Relaxed structures from a DFT study of an adlayer of C2H5 on Cu(111)

They can include metastable forms and reference structures, such as a clean host or a free molecule. Learned potentials proposed many of the starting structures, and made any amorphous part.

A slab (C2Cu64H5), relaxed in rev-vdW-DF2 with the first 32 atoms held:
71
Lattice="10.2041 0 0 -5.102 8.837 0 0 0 22.5" pbc="T T F"
Cu 1.276 0.736 6
Cu 3.826 0.736 6
Cu 6.378 0.736 6
Cu 8.929 0.736 6
Cu 0 2.946 6
Cu 2.551 2.946 6
Cu 5.102 2.946 6
Cu 7.653 2.946 6
Cu -1.276 5.155 6
Cu 1.275 5.155 6
Cu 3.826 5.155 6
Cu 6.378 5.155 6
Cu -2.551 7.364 6
Cu 0 7.364 6
Cu 2.551 7.364 6
Cu 5.102 7.364 6
Cu 0 0 8.083
Cu 2.551 0 8.083
Cu 5.102 0 8.083
Cu 7.653 0 8.083
Cu -1.276 2.209 8.083
Cu 1.275 2.209 8.083
Cu 3.826 2.209 8.083
Cu 6.378 2.209 8.083
Cu -2.551 4.418 8.083
Cu 0 4.418 8.083
Cu 2.551 4.418 8.083
Cu 5.102 4.418 8.083
Cu -3.827 6.628 8.083
Cu -1.276 6.628 8.083
Cu 1.276 6.628 8.083
Cu 3.826 6.628 8.083
Cu -0.032 1.486 10.143
Cu 5.073 1.487 10.145
Cu -1.304 3.701 10.147
Cu 1.249 3.705 10.142
Cu 3.796 3.705 10.142
Cu 2.518 5.914 10.142
Cu -3.86 8.12 10.143
Cu -1.302 8.119 10.146
Cu 1.247 8.116 10.139
Cu 3.791 8.117 10.142
Cu 2.522 1.493 10.153
Cu 7.622 1.514 10.173
Cu 6.354 3.703 10.159
Cu -2.579 5.908 10.152
Cu -0.063 5.896 10.188
Cu 5.088 5.903 10.168
Cu 1.241 0.76 12.215
Cu 3.793 0.762 12.217
Cu 6.339 0.758 12.203
Cu 8.897 0.753 12.204
Cu -0.002 2.951 12.176
Cu 2.519 2.972 12.214
Cu 5.048 2.958 12.179
Cu 1.237 5.176 12.198
Cu 3.785 5.18 12.205
Cu 6.336 5.198 12.25
Cu -2.587 7.421 12.179
Cu -0.038 7.391 12.198
Cu 2.509 7.387 12.21
Cu 5.059 7.398 12.207
Cu 7.635 2.966 12.255
Cu -1.363 5.151 12.302
C -2.445 4.484 14.049
H 7.62 3.405 14.282
H 6.773 4.938 14.292
H -0.419 4.572 14.904
H -1.256 6.137 14.892
C -1.4 5.054 15.024
H -1.731 4.888 16.066

A slab (C2Cu64H5), relaxed in rev-vdW-DF2 with the first 32 atoms held:
71
Lattice="10.2041 0 0 -5.102 8.837 0 0 0 22.5" pbc="T T F"
Cu 1.276 0.736 6
Cu 3.826 0.736 6
Cu 6.378 0.736 6
Cu 8.929 0.736 6
Cu 0 2.946 6
Cu 2.551 2.946 6
Cu 5.102 2.946 6
Cu 7.653 2.946 6
Cu -1.276 5.155 6
Cu 1.275 5.155 6
Cu 3.826 5.155 6
Cu 6.378 5.155 6
Cu -2.551 7.364 6
Cu 0 7.364 6
Cu 2.551 7.364 6
Cu 5.102 7.364 6
Cu 0 0 8.083
Cu 2.551 0 8.083
Cu 5.102 0 8.083
Cu 7.653 0 8.083
Cu -1.276 2.209 8.083
Cu 1.275 2.209 8.083
Cu 3.826 2.209 8.083
Cu 6.378 2.209 8.083
Cu -2.551 4.418 8.083
Cu 0 4.418 8.083
Cu 2.551 4.418 8.083
Cu 5.102 4.418 8.083
Cu -3.827 6.628 8.083
Cu -1.276 6.628 8.083
Cu 1.276 6.628 8.083
Cu 3.826 6.628 8.083
Cu 5.069 1.492 10.142
Cu 7.619 1.493 10.14
Cu 3.793 3.7 10.143
Cu 6.351 3.704 10.143
Cu -2.582 5.909 10.145
Cu -0.034 5.905 10.145
Cu 2.522 5.908 10.142
Cu 5.077 5.909 10.14
Cu -1.307 8.115 10.148
Cu 1.24 8.115 10.15
Cu 3.796 8.115 10.145
Cu -0.031 1.49 10.152
Cu 2.51 1.487 10.157
Cu -1.28 3.68 10.183
Cu 1.233 3.693 10.16
Cu -3.862 8.144 10.181
Cu 8.848 0.739 12.166
Cu 3.798 0.753 12.196
Cu 6.329 0.756 12.208
Cu 2.55 2.988 12.181
Cu 5.07 2.969 12.204
Cu 7.6 2.969 12.2
Cu -1.309 5.169 12.205
Cu 1.237 5.192 12.184
Cu 3.793 5.185 12.202
Cu 6.344 5.18 12.21
Cu -2.59 7.389 12.208
Cu -0.043 7.383 12.214
Cu 2.506 7.382 12.213
Cu 5.056 7.375 12.198
Cu 1.22 0.785 12.29
Cu -0.011 2.922 12.349
C 0.486 1.957 14.157
H 0.892 0.93 14.31
H -0.553 1.886 14.518
H 2.356 2.979 14.694
H 0.902 3.963 14.947
C 1.298 2.939 15.006
H 1.282 2.633 16.068

A slab (C2Cu64H5), relaxed in rev-vdW-DF2 with the first 32 atoms held:
71
Lattice="10.2041 0 0 -5.102 8.837 0 0 0 22.5" pbc="T T F"
Cu 1.276 0.736 6
Cu 3.826 0.736 6
Cu 6.378 0.736 6
Cu 8.929 0.736 6
Cu 0 2.946 6
Cu 2.551 2.946 6
Cu 5.102 2.946 6
Cu 7.653 2.946 6
Cu -1.276 5.155 6
Cu 1.275 5.155 6
Cu 3.826 5.155 6
Cu 6.378 5.155 6
Cu -2.551 7.364 6
Cu 0 7.364 6
Cu 2.551 7.364 6
Cu 5.102 7.364 6
Cu 0 0 8.083
Cu 2.551 0 8.083
Cu 5.102 0 8.083
Cu 7.653 0 8.083
Cu -1.276 2.209 8.083
Cu 1.275 2.209 8.083
Cu 3.826 2.209 8.083
Cu 6.378 2.209 8.083
Cu -2.551 4.418 8.083
Cu 0 4.418 8.083
Cu 2.551 4.418 8.083
Cu 5.102 4.418 8.083
Cu -3.827 6.628 8.083
Cu -1.276 6.628 8.083
Cu 1.276 6.628 8.083
Cu 3.826 6.628 8.083
Cu 5.067 1.492 10.146
Cu -1.305 3.697 10.15
Cu 1.244 3.696 10.147
Cu 3.795 3.697 10.144
Cu 6.347 3.7 10.145
Cu -2.584 5.913 10.15
Cu -0.031 5.91 10.149
Cu 2.52 5.908 10.147
Cu 5.074 5.914 10.148
Cu -1.309 8.121 10.148
Cu 1.244 8.119 10.147
Cu 3.8 8.12 10.147
Cu -0.016 1.482 10.163
Cu 2.497 1.48 10.179
Cu 7.628 1.491 10.151
Cu -3.859 8.136 10.165
Cu 3.804 0.755 12.195
Cu 6.343 0.759 12.209
Cu 8.881 0.755 12.2
Cu -0.035 2.978 12.196
Cu 2.523 2.985 12.193
Cu 5.068 2.969 12.206
Cu 7.615 2.969 12.207
Cu -1.312 5.175 12.211
Cu 1.24 5.18 12.21
Cu 3.792 5.178 12.211
Cu 6.342 5.173 12.207
Cu -2.578 7.378 12.197
Cu -0.033 7.384 12.21
Cu 2.512 7.383 12.207
Cu 5.059 7.371 12.196
Cu 1.223 0.749 12.395
C 0.972 0.65 14.4
H -0.019 1.063 14.644
H -4.148 8.418 14.659
H 3.076 0.971 14.927
H 2.11 2.46 14.893
C 2.08 1.387 15.143
H 1.919 1.31 16.235

A slab (C2Cu64H5), relaxed in rev-vdW-DF2 with the first 32 atoms held:
71
Lattice="10.2041 0 0 -5.102 8.837 0 0 0 22.5" pbc="T T F"
Cu 1.276 0.736 6
Cu 3.826 0.736 6
Cu 6.378 0.736 6
Cu 8.929 0.736 6
Cu 0 2.946 6
Cu 2.551 2.946 6
Cu 5.102 2.946 6
Cu 7.653 2.946 6
Cu -1.276 5.155 6
Cu 1.275 5.155 6
Cu 3.826 5.155 6
Cu 6.378 5.155 6
Cu -2.551 7.364 6
Cu 0 7.364 6
Cu 2.551 7.364 6
Cu 5.102 7.364 6
Cu 0 0 8.083
Cu 2.551 0 8.083
Cu 5.102 0 8.083
Cu 7.653 0 8.083
Cu -1.276 2.209 8.083
Cu 1.275 2.209 8.083
Cu 3.826 2.209 8.083
Cu 6.378 2.209 8.083
Cu -2.551 4.418 8.083
Cu 0 4.418 8.083
Cu 2.551 4.418 8.083
Cu 5.102 4.418 8.083
Cu -3.827 6.628 8.083
Cu -1.276 6.628 8.083
Cu 1.276 6.628 8.083
Cu 3.826 6.628 8.083
Cu -0.034 1.495 10.149
Cu 2.519 1.49 10.147
Cu 5.072 1.49 10.146
Cu 7.624 1.491 10.145
Cu 1.24 3.701 10.147
Cu 3.795 3.7 10.148
Cu 6.351 3.702 10.148
Cu 2.515 5.909 10.15
Cu 5.073 5.911 10.147
Cu -1.307 8.114 10.147
Cu 1.242 8.114 10.148
Cu 3.796 8.119 10.146
Cu -1.308 3.722 10.174
Cu -2.563 5.899 10.17
Cu -0.047 5.902 10.164
Cu -3.856 8.114 10.151
Cu 1.239 0.756 12.21
Cu 3.791 0.761 12.207
Cu 6.341 0.755 12.211
Cu 8.892 0.754 12.21
Cu 7.609 2.95 12.191
Cu -0.031 2.956 12.2
Cu 2.517 2.964 12.207
Cu 5.062 2.963 12.206
Cu 1.251 5.174 12.197
Cu 3.789 5.176 12.209
Cu 6.329 5.173 12.192
Cu -2.59 7.394 12.201
Cu -0.029 7.399 12.195
Cu 2.517 7.386 12.209
Cu 5.064 7.385 12.209
Cu -1.301 5.183 12.399
C -1.2 5.316 14.413
H -0.207 4.927 14.686
H -1.215 6.388 14.665
H 7.892 3.485 14.882
H 6.893 4.951 14.881
C -2.312 4.559 15.127
H -2.186 4.644 16.223

A slab (C4Cu64H10), relaxed in rev-vdW-DF2 with the first 32 atoms held:
78
Lattice="10.2041 0 0 -5.102 8.837 0 0 0 22.5" pbc="T T F"
Cu 1.276 0.736 6
Cu 3.826 0.736 6
Cu 6.378 0.736 6
Cu 8.929 0.736 6
Cu 0 2.946 6
Cu 2.551 2.946 6
Cu 5.102 2.946 6
Cu 7.653 2.946 6
Cu -1.276 5.155 6
Cu 1.275 5.155 6
Cu 3.826 5.155 6
Cu 6.378 5.155 6
Cu -2.551 7.364 6
Cu 0 7.364 6
Cu 2.551 7.364 6
Cu 5.102 7.364 6
Cu 0 0 8.083
Cu 2.551 0 8.083
Cu 5.102 0 8.083
Cu 7.653 0 8.083
Cu -1.276 2.209 8.083
Cu 1.275 2.209 8.083
Cu 3.826 2.209 8.083
Cu 6.378 2.209 8.083
Cu -2.551 4.418 8.083
Cu 0 4.418 8.083
Cu 2.551 4.418 8.083
Cu 5.102 4.418 8.083
Cu -3.827 6.628 8.083
Cu -1.276 6.628 8.083
Cu 1.276 6.628 8.083
Cu 3.826 6.628 8.083
Cu -0.022 1.491 10.144
Cu 7.624 1.485 10.136
Cu -1.295 3.699 10.143
Cu 1.248 3.696 10.145
Cu 6.35 3.693 10.138
Cu -2.574 5.907 10.135
Cu -1.308 8.123 10.145
Cu 2.54 1.475 10.168
Cu 5.059 1.485 10.151
Cu 3.798 3.722 10.178
Cu -0.031 5.943 10.178
Cu 2.532 5.9 10.154
Cu 5.071 5.908 10.155
Cu -3.888 8.105 10.181
Cu 1.231 8.114 10.152
Cu 3.81 8.11 10.151
Cu 1.228 0.756 12.197
Cu 6.372 0.788 12.175
Cu 8.903 0.768 12.184
Cu -0.025 2.966 12.219
Cu 2.522 2.966 12.207
Cu 5.076 2.967 12.193
Cu 7.63 2.964 12.209
Cu 6.374 5.146 12.171
Cu -1.304 5.157 12.193
Cu 1.233 5.175 12.19
Cu -2.611 7.364 12.15
Cu 2.484 7.401 12.153
Cu 3.804 0.745 12.283
Cu 3.809 5.192 12.288
Cu -0.08 7.432 12.347
Cu 5.029 7.341 12.354
C 4.427 6.501 14.174
C -0.647 8.246 14.181
H 3.821 0.312 14.326
H 3.845 5.561 14.317
H 3.751 7.296 14.527
H -1.276 7.411 14.533
H 6.33 0.408 14.74
H 6.335 5.589 14.768
H -3.918 7.35 14.979
H 1.246 7.488 14.991
C 0.61 8.384 15.046
C 5.683 6.432 15.05
H 5.407 6.298 16.113
H 0.335 8.535 16.106

A slab (C4Cu64H10), relaxed in rev-vdW-DF2 with the first 32 atoms held:
78
Lattice="10.2041 0 0 -5.102 8.837 0 0 0 22.5" pbc="T T F"
Cu 1.276 0.736 6
Cu 3.826 0.736 6
Cu 6.378 0.736 6
Cu 8.929 0.736 6
Cu 0 2.946 6
Cu 2.551 2.946 6
Cu 5.102 2.946 6
Cu 7.653 2.946 6
Cu -1.276 5.155 6
Cu 1.275 5.155 6
Cu 3.826 5.155 6
Cu 6.378 5.155 6
Cu -2.551 7.364 6
Cu 0 7.364 6
Cu 2.551 7.364 6
Cu 5.102 7.364 6
Cu 0 0 8.083
Cu 2.551 0 8.083
Cu 5.102 0 8.083
Cu 7.653 0 8.083
Cu -1.276 2.209 8.083
Cu 1.275 2.209 8.083
Cu 3.826 2.209 8.083
Cu 6.378 2.209 8.083
Cu -2.551 4.418 8.083
Cu 0 4.418 8.083
Cu 2.551 4.418 8.083
Cu 5.102 4.418 8.083
Cu -3.827 6.628 8.083
Cu -1.276 6.628 8.083
Cu 1.276 6.628 8.083
Cu 3.826 6.628 8.083
Cu 2.516 1.496 10.142
Cu 5.074 1.496 10.133
Cu -1.3 3.702 10.148
Cu 1.253 3.694 10.15
Cu 6.342 3.703 10.134
Cu -2.586 5.906 10.145
Cu -0.027 5.904 10.144
Cu 5.068 5.902 10.134
Cu -1.304 8.113 10.135
Cu -0.041 1.474 10.191
Cu 7.636 1.486 10.152
Cu 3.757 3.687 10.181
Cu 2.522 5.938 10.188
Cu -3.852 8.146 10.172
Cu 1.265 8.111 10.163
Cu 3.798 8.114 10.151
Cu 3.819 0.735 12.157
Cu 6.314 0.786 12.177
Cu -0.073 2.994 12.191
Cu 5.066 2.975 12.187
Cu 7.608 2.983 12.193
Cu -1.312 5.183 12.215
Cu 1.244 5.201 12.189
Cu 3.79 5.161 12.194
Cu 6.342 5.17 12.21
Cu -2.57 7.372 12.202
Cu -0.036 7.375 12.189
Cu 5.107 7.361 12.162
Cu 8.864 0.737 12.271
Cu 1.274 0.769 12.269
Cu 2.47 2.926 12.335
Cu 2.555 7.433 12.353
C 1.709 2.062 14.123
C 3.168 8.368 14.148
H 8.909 0.436 14.285
H 1.279 1.043 14.277
H 0.906 2.75 14.438
H 3.8 7.539 14.508
H 6.429 0.569 14.74
H 3.692 1.444 14.829
H 3.404 3.188 14.964
H 1.259 7.648 14.963
C 1.922 8.523 15.028
C 2.924 2.201 15.052
H 2.616 2.074 16.107
H 2.21 8.648 16.089

A slab (C4Cu64H10), relaxed in rev-vdW-DF2 with the first 32 atoms held:
78
Lattice="10.2041 0 0 -5.102 8.837 0 0 0 22.5" pbc="T T F"
Cu 1.276 0.736 6
Cu 3.826 0.736 6
Cu 6.378 0.736 6
Cu 8.929 0.736 6
Cu 0 2.946 6
Cu 2.551 2.946 6
Cu 5.102 2.946 6
Cu 7.653 2.946 6
Cu -1.276 5.155 6
Cu 1.275 5.155 6
Cu 3.826 5.155 6
Cu 6.378 5.155 6
Cu -2.551 7.364 6
Cu 0 7.364 6
Cu 2.551 7.364 6
Cu 5.102 7.364 6
Cu 0 0 8.083
Cu 2.551 0 8.083
Cu 5.102 0 8.083
Cu 7.653 0 8.083
Cu -1.276 2.209 8.083
Cu 1.275 2.209 8.083
Cu 3.826 2.209 8.083
Cu 6.378 2.209 8.083
Cu -2.551 4.418 8.083
Cu 0 4.418 8.083
Cu 2.551 4.418 8.083
Cu 5.102 4.418 8.083
Cu -3.827 6.628 8.083
Cu -1.276 6.628 8.083
Cu 1.276 6.628 8.083
Cu 3.826 6.628 8.083
Cu -0.035 1.491 10.144
Cu 2.514 1.493 10.149
Cu 5.081 1.494 10.137
Cu 7.626 1.49 10.132
Cu 1.246 3.695 10.144
Cu 6.354 3.698 10.138
Cu -0.029 5.908 10.139
Cu 2.532 5.916 10.138
Cu 5.078 5.91 10.133
Cu -1.303 8.11 10.142
Cu 3.796 8.118 10.139
Cu -1.274 3.703 10.209
Cu 3.779 3.693 10.178
Cu -2.574 5.906 10.15
Cu -3.846 8.133 10.188
Cu 1.213 8.104 10.193
Cu 3.815 0.778 12.142
Cu 1.272 5.2 12.146
Cu 8.855 0.744 12.18
Cu 1.212 0.764 12.244
Cu 6.337 0.765 12.203
Cu 5.073 2.972 12.21
Cu 7.618 2.965 12.198
Cu -1.292 5.176 12.241
Cu 3.799 5.19 12.209
Cu 6.328 5.167 12.179
Cu -2.596 7.407 12.231
Cu 2.512 7.388 12.208
Cu 5.054 7.381 12.201
Cu 0.02 2.94 12.3
Cu 2.511 2.987 12.262
Cu -0.092 7.361 12.313
C 1.2 2.279 14.048
C -1.145 6.704 14.063
H 1.25 1.195 14.291
H 2.223 2.647 14.287
H -1.333 5.63 14.282
H -2.116 7.191 14.296
H -0.815 2.605 14.889
H 0.229 4.043 14.923
H 0.874 6.712 14.939
H 0.093 8.301 14.938
C 0.222 2.948 15.029
C -0.092 7.223 15.059
H 0.511 2.716 16.07
H -0.437 7.059 16.097

A slab (C4Cu64H10), relaxed in rev-vdW-DF2 with the first 32 atoms held:
78
Lattice="10.2041 0 0 -5.102 8.837 0 0 0 22.5" pbc="T T F"
Cu 1.276 0.736 6
Cu 3.826 0.736 6
Cu 6.378 0.736 6
Cu 8.929 0.736 6
Cu 0 2.946 6
Cu 2.551 2.946 6
Cu 5.102 2.946 6
Cu 7.653 2.946 6
Cu -1.276 5.155 6
Cu 1.275 5.155 6
Cu 3.826 5.155 6
Cu 6.378 5.155 6
Cu -2.551 7.364 6
Cu 0 7.364 6
Cu 2.551 7.364 6
Cu 5.102 7.364 6
Cu 0 0 8.083
Cu 2.551 0 8.083
Cu 5.102 0 8.083
Cu 7.653 0 8.083
Cu -1.276 2.209 8.083
Cu 1.275 2.209 8.083
Cu 3.826 2.209 8.083
Cu 6.378 2.209 8.083
Cu -2.551 4.418 8.083
Cu 0 4.418 8.083
Cu 2.551 4.418 8.083
Cu 5.102 4.418 8.083
Cu -3.827 6.628 8.083
Cu -1.276 6.628 8.083
Cu 1.276 6.628 8.083
Cu 3.826 6.628 8.083
Cu 2.519 1.484 10.142
Cu 5.072 1.49 10.136
Cu -1.308 3.702 10.137
Cu 6.343 3.705 10.134
Cu -2.587 5.909 10.139
Cu -0.031 5.902 10.141
Cu -1.31 8.113 10.137
Cu 3.798 8.119 10.148
Cu -0.009 1.479 10.168
Cu 7.638 1.487 10.15
Cu 1.26 3.688 10.152
Cu 3.78 3.683 10.162
Cu 2.526 5.915 10.157
Cu 5.068 5.93 10.162
Cu -3.881 8.138 10.215
Cu 1.268 8.106 10.166
Cu 3.823 0.74 12.173
Cu 6.334 0.772 12.183
Cu 8.902 0.774 12.204
Cu -0.075 3.003 12.168
Cu 5.083 2.97 12.195
Cu 7.609 2.974 12.204
Cu 3.785 5.128 12.182
Cu -1.321 5.183 12.211
Cu 1.232 5.176 12.191
Cu 6.334 5.18 12.196
Cu -2.586 7.362 12.185
Cu -0.029 7.374 12.197
Cu 1.312 0.805 12.328
Cu 2.508 2.945 12.286
Cu 2.529 7.371 12.264
Cu 5.005 7.421 12.309
C 3.897 7.926 14.077
C 1.913 1.629 14.161
H 9.04 0.165 14.337
H 2.094 2.713 14.335
H 2.84 7.642 14.283
H 0.882 1.477 14.53
H 3.954 1.023 14.699
H 4.684 6.046 14.894
H 5.858 7.373 14.927
H -2.349 8.571 14.893
C 2.91 0.819 14.993
C 4.791 7.131 15.044
H 2.818 1.072 16.065
H 4.512 7.358 16.09

A slab (C6Cu64H15), relaxed in rev-vdW-DF2 with the first 32 atoms held:
85
Lattice="10.2041 0 0 -5.102 8.837 0 0 0 22.5" pbc="T T F"
Cu 1.276 0.736 6
Cu 3.826 0.736 6
Cu 6.378 0.736 6
Cu 8.929 0.736 6
Cu 0 2.946 6
Cu 2.551 2.946 6
Cu 5.102 2.946 6
Cu 7.653 2.946 6
Cu -1.276 5.155 6
Cu 1.275 5.155 6
Cu 3.826 5.155 6
Cu 6.378 5.155 6
Cu -2.551 7.364 6
Cu 0 7.364 6
Cu 2.551 7.364 6
Cu 5.102 7.364 6
Cu 0 0 8.083
Cu 2.551 0 8.083
Cu 5.102 0 8.083
Cu 7.653 0 8.083
Cu -1.276 2.209 8.083
Cu 1.275 2.209 8.083
Cu 3.826 2.209 8.083
Cu 6.378 2.209 8.083
Cu -2.551 4.418 8.083
Cu 0 4.418 8.083
Cu 2.551 4.418 8.083
Cu 5.102 4.418 8.083
Cu -3.827 6.628 8.083
Cu -1.276 6.628 8.083
Cu 1.276 6.628 8.083
Cu 3.826 6.628 8.083
Cu -0.019 1.491 10.146
Cu 5.057 1.485 10.143
Cu 7.626 1.486 10.129
Cu 6.356 3.698 10.129
Cu -2.571 5.907 10.131
Cu 2.535 5.896 10.148
Cu 5.079 5.909 10.146
Cu -1.307 8.118 10.144
Cu 2.528 1.468 10.179
Cu -1.266 3.679 10.174
Cu 1.238 3.688 10.156
Cu 3.804 3.721 10.157
Cu -0.031 5.937 10.179
Cu -3.892 8.127 10.216
Cu 1.228 8.11 10.151
Cu 3.813 8.105 10.151
Cu 8.87 0.747 12.152
Cu 6.364 0.786 12.165
Cu 2.569 2.993 12.166
Cu 5.084 2.969 12.187
Cu 7.612 2.968 12.194
Cu -1.298 5.146 12.194
Cu 6.378 5.149 12.171
Cu 1.233 5.186 12.18
Cu -2.607 7.362 12.153
Cu 2.475 7.39 12.153
Cu 3.815 0.742 12.27
Cu 1.2 0.777 12.272
Cu 3.808 5.186 12.274
Cu 5.024 7.323 12.348
Cu -0.004 2.92 12.356
Cu -0.084 7.429 12.354
C 0.502 1.906 14.152
C 4.463 6.533 14.189
C -0.699 8.282 14.172
H 3.787 0.363 14.31
H 1.251 1.094 14.304
H 3.967 5.547 14.327
H 1.02 2.81 14.517
H 3.714 7.269 14.525
H -1.346 7.463 14.527
H 6.279 0.428 14.747
H 8.936 0.704 14.661
H 6.425 5.786 14.824
C -0.732 1.605 15.007
H 8.751 2.435 14.984
H -3.965 7.54 15.003
H 1.184 7.507 14.993
C 0.552 8.407 15.048
C 5.706 6.58 15.084
H -0.447 1.43 16.061
H 5.427 6.447 16.146
H 0.273 8.556 16.108

A slab (C6Cu64H15), relaxed in rev-vdW-DF2 with the first 32 atoms held:
85
Lattice="10.2041 0 0 -5.102 8.837 0 0 0 22.5" pbc="T T F"
Cu 1.276 0.736 6
Cu 3.826 0.736 6
Cu 6.378 0.736 6
Cu 8.929 0.736 6
Cu 0 2.946 6
Cu 2.551 2.946 6
Cu 5.102 2.946 6
Cu 7.653 2.946 6
Cu -1.276 5.155 6
Cu 1.275 5.155 6
Cu 3.826 5.155 6
Cu 6.378 5.155 6
Cu -2.551 7.364 6
Cu 0 7.364 6
Cu 2.551 7.364 6
Cu 5.102 7.364 6
Cu 0 0 8.083
Cu 2.551 0 8.083
Cu 5.102 0 8.083
Cu 7.653 0 8.083
Cu -1.276 2.209 8.083
Cu 1.275 2.209 8.083
Cu 3.826 2.209 8.083
Cu 6.378 2.209 8.083
Cu -2.551 4.418 8.083
Cu 0 4.418 8.083
Cu 2.551 4.418 8.083
Cu 5.102 4.418 8.083
Cu -3.827 6.628 8.083
Cu -1.276 6.628 8.083
Cu 1.276 6.628 8.083
Cu 3.826 6.628 8.083
Cu 7.623 1.493 10.144
Cu -1.305 3.702 10.127
Cu 1.261 3.682 10.142
Cu 3.802 3.69 10.138
Cu 6.34 3.696 10.149
Cu -0.028 5.904 10.125
Cu -1.302 8.118 10.136
Cu 1.254 8.13 10.146
Cu -0.062 1.48 10.169
Cu 2.539 1.492 10.173
Cu 5.075 1.479 10.23
Cu -2.577 5.945 10.173
Cu 2.545 5.888 10.154
Cu 5.063 5.896 10.163
Cu -3.834 8.112 10.154
Cu 3.802 8.136 10.156
Cu 1.175 0.776 12.163
Cu -0.033 2.987 12.184
Cu 2.51 2.977 12.242
Cu 5.06 2.994 12.234
Cu 7.625 3.013 12.168
Cu -1.304 5.172 12.188
Cu 1.214 5.176 12.181
Cu 6.377 5.212 12.185
Cu 2.531 7.326 12.165
Cu -0.005 7.361 12.155
Cu 5.067 7.373 12.166
Cu 3.786 0.689 12.263
Cu 6.39 0.743 12.266
Cu 8.829 0.775 12.343
Cu 3.794 5.112 12.298
Cu -2.555 7.427 12.357
C 3.803 3.685 14.038
C 7.71 0.997 14.139
C -1.894 8.401 14.145
H 3.498 0.628 14.305
H 6.603 0.978 14.284
H 2.942 3.022 14.279
H 4.696 3.061 14.273
H 8.004 2.011 14.461
H -2.933 8.359 14.519
H 0.07 7.564 14.675
H 2.873 7.763 14.801
H 2.836 5.43 14.946
H 4.606 5.57 14.854
H -1.283 6.454 14.947
C 3.777 4.864 15.023
C -0.984 7.511 14.999
H 4.32 8.763 15.005
C 3.221 8.775 15.063
H 8.044 0.128 16.116
H 3.862 4.496 16.062
H -1.016 7.819 16.061

A slab (C6Cu64H15), relaxed in rev-vdW-DF2 with the first 32 atoms held:
85
Lattice="10.2041 0 0 -5.102 8.837 0 0 0 22.5" pbc="T T F"
Cu 1.276 0.736 6
Cu 3.826 0.736 6
Cu 6.378 0.736 6
Cu 8.929 0.736 6
Cu 0 2.946 6
Cu 2.551 2.946 6
Cu 5.102 2.946 6
Cu 7.653 2.946 6
Cu -1.276 5.155 6
Cu 1.275 5.155 6
Cu 3.826 5.155 6
Cu 6.378 5.155 6
Cu -2.551 7.364 6
Cu 0 7.364 6
Cu 2.551 7.364 6
Cu 5.102 7.364 6
Cu 0 0 8.083
Cu 2.551 0 8.083
Cu 5.102 0 8.083
Cu 7.653 0 8.083
Cu -1.276 2.209 8.083
Cu 1.275 2.209 8.083
Cu 3.826 2.209 8.083
Cu 6.378 2.209 8.083
Cu -2.551 4.418 8.083
Cu 0 4.418 8.083
Cu 2.551 4.418 8.083
Cu 5.102 4.418 8.083
Cu -3.827 6.628 8.083
Cu -1.276 6.628 8.083
Cu 1.276 6.628 8.083
Cu 3.826 6.628 8.083
Cu -0.033 1.493 10.147
Cu 2.509 1.482 10.146
Cu 5.066 1.49 10.135
Cu 7.622 1.488 10.13
Cu 6.355 3.696 10.135
Cu -2.56 5.909 10.145
Cu -0.026 5.909 10.144
Cu 2.541 5.907 10.143
Cu 5.083 5.916 10.137
Cu 3.81 8.112 10.149
Cu -1.27 3.704 10.222
Cu 1.236 3.684 10.155
Cu 3.807 3.725 10.165
Cu -3.894 8.131 10.206
Cu -1.294 8.11 10.15
Cu 1.211 8.104 10.175
Cu 1.276 5.161 12.14
Cu 8.858 0.75 12.157
Cu 3.798 0.764 12.182
Cu 6.322 0.755 12.196
Cu 2.572 2.986 12.169
Cu 5.084 2.955 12.204
Cu 7.605 2.962 12.194
Cu 6.38 5.153 12.153
Cu -2.611 7.417 12.157
Cu 2.481 7.406 12.156
Cu 1.215 0.777 12.272
Cu -0.002 2.906 12.349
Cu -1.272 5.186 12.281
Cu 3.826 5.192 12.275
Cu 5.034 7.328 12.337
Cu -0.07 7.334 12.359
C 0.46 2.006 14.177
C -0.607 6.382 14.165
C 4.524 6.476 14.172
H 1.168 1.159 14.323
H -1.263 5.491 14.308
H 3.902 5.564 14.319
H 1.02 2.883 14.548
H 3.884 7.3 14.533
H -1.214 7.218 14.55
H 8.853 0.87 14.691
H 1.257 5.336 14.679
H 6.388 5.473 14.746
H -3.771 7.235 14.948
C -0.789 1.759 15.026
H -1.489 2.608 14.984
C 0.655 6.198 15.014
C 5.783 6.35 15.034
H 1.309 7.083 14.971
H -0.518 1.596 16.086
H 0.394 6.026 16.075
H 5.518 6.234 16.102
